Relaxed surfaces of In2ZnSnAs4 (I-4)

Miller indices refer to the conventional cell with roughly a = 6.0 Å, c = 12.1 Å. A slab's termination, or an adsorbate's site, needn't be the most stable one. Unless it was free, the lattice is the bulk crystal's, which may come from another functional.

A (100) slab (16 As, 8 In, 4 Sn and 4 Zn atoms), relaxed in r2SCAN+rVV10:
32
Lattice="5.9711 0 0 0 11.8899 0 0 0 26.4548" pbc="T T F"
As 4.94 2.321 7.098
As 0.67 4.127 7.191
In 2.834 3.208 8.638
Sn 5.58 6.043 8.815
In 5.605 0.615 8.96
Zn 3.727 8.032 9.157
As 4.483 10.3 10.001
As 1.566 7.365 10.081
As 1.585 1.575 10.366
As 4.416 4.37 10.441
Zn 5.908 2.895 11.695
In 0.107 8.9 11.665
Sn 3.044 11.771 11.707
In 2.881 5.909 11.844
As 4.512 1.519 13.164
As 1.315 4.295 13.183
As 4.445 7.464 13.291
As 1.671 10.24 13.271
In 0.104 11.854 14.611
Sn 5.913 5.826 14.747
In 2.878 2.955 14.789
Zn 3.048 8.84 14.76
As 4.541 10.315 16.014
As 1.401 7.52 16.089
As 1.42 1.42 16.374
As 4.473 4.355 16.454
Zn 5.23 2.087 17.298
In 3.352 6.56 17.495
Sn 3.377 0.098 17.64
In 0.151 9.153 17.816
As 2.316 10.072 19.264
As 4.017 8.266 19.356
